Relaxed structures: Pm-3m TlBr(100) on Cmc21 SrBi2Ta2O9(100)

2 cells of TlBr(100) on 1 of SrBi2Ta2O9(100), with [01-1] along [001]; the film is strained by −1.0% and −1.3% in the plane and +0.9% along its normal. The learned potential PET-MAD placed the film on the substrate, for up to three pairs of terminations. DFT then relaxed up to 6 Å on each side of the interface, with the rest of the substrate held and the rest of the film rigid, and the same atoms of each slab alone.

The interface (8 Bi, 10 Br, 36 O, 4 Sr, 8 Ta and 10 Tl atoms), relaxed in r2SCAN+rVV10:
76
Lattice="5.518 0 0 0 5.5331 0 0 0 60.48" pbc="T T F"
O 1.393 0.342 7.386
O 4.155 5.213 7.386
Bi 5.297 0.95 8.495
Bi 2.537 4.596 8.483
O 2.872 0.779 9.796
O 0.115 4.758 9.797
O 4.294 2.709 11.536
O 1.533 2.82 11.542
Ta 2.834 1.353 11.598
Ta 0.074 4.178 11.596
O 1.445 0.042 12.056
O 4.205 5.49 12.057
Sr 0.034 1.392 13.674
O 2.891 1.611 13.674
O 0.132 3.922 13.674
Sr 2.792 4.141 13.674
O 1.41 0.084 15.387
O 4.169 5.449 15.387
Ta 2.833 1.373 15.775
O 4.364 2.648 15.775
O 1.605 2.885 15.775
Ta 0.073 4.16 15.775
O 2.911 1.032 17.624
O 0.152 4.501 17.624
Bi 5.305 1.216 18.618
Bi 2.546 4.317 18.618
O 4.055 2.712 19.83
O 1.296 2.821 19.83
O 1.296 0.055 19.895
O 4.055 5.478 19.895
Bi 2.546 1.55 21.107
Bi 5.305 3.983 21.107
O 0.152 1.734 22.101
O 2.911 3.799 22.101
O 1.605 0.118 23.95
Ta 0.073 1.393 23.949
Ta 2.833 4.14 23.949
O 4.364 5.415 23.95
O 4.169 2.682 24.338
O 1.41 2.851 24.338
O 0.132 1.156 26.051
Sr 2.792 1.375 26.051
Sr 0.034 4.158 26.051
O 2.891 4.378 26.051
O 4.201 2.722 27.685
O 1.442 2.81 27.689
Ta 0.076 1.405 28.123
Ta 2.836 4.122 28.139
O 1.535 0.057 28.183
O 4.295 5.477 28.179
O 0.102 1.943 29.942
O 2.876 3.594 29.948
Bi 2.689 1.733 31.18
Bi 5.438 3.691 31.221
O 4.152 2.582 32.337
O 1.408 2.827 32.334
Tl 2.762 4.774 33.675
Br 0.05 5.167 35.064
Br 2.804 2.457 35.398
Tl 0.046 2.425 37.033
Tl 2.807 5.201 37.452
Br 2.807 2.443 39.264
Br 0.048 5.21 39.264
Tl 0.048 2.443 41.258
Tl 2.807 5.21 41.258
Br 2.807 2.443 43.253
Br 0.048 5.21 43.253
Tl 0.048 2.443 45.247
Tl 2.807 5.21 45.247
Br 2.807 2.443 47.241
Br 0.048 5.21 47.241
Tl 0.046 2.437 49.031
Tl 2.805 5.208 49.505
Br 2.804 2.447 51.304
Br 0.042 5.207 51.319
Tl 0.049 2.437 52.886

The strained slab of Pm-3m TlBr(100) alone (10 Br and 10 Tl atoms), relaxed in r2SCAN+rVV10:
20
Lattice="5.518 0 0 0 5.5331 0 0 0 33.6" pbc="T T F"
Tl 2.81 5.174 7.244
Br 2.812 2.412 8.758
Br 0.05 5.181 8.766
Tl 0.053 2.416 10.567
Tl 2.812 5.183 11.014
Br 2.813 2.416 12.819
Br 0.054 5.183 12.819
Tl 0.054 2.416 14.813
Tl 2.813 5.183 14.813
Br 2.813 2.416 16.808
Br 0.054 5.183 16.808
Tl 0.054 2.416 18.802
Tl 2.813 5.183 18.802
Br 2.813 2.416 20.796
Br 0.054 5.183 20.796
Tl 0.051 2.41 22.586
Tl 2.81 5.181 23.06
Br 2.809 2.42 24.859
Br 0.048 5.18 24.874
Tl 0.055 2.41 26.442
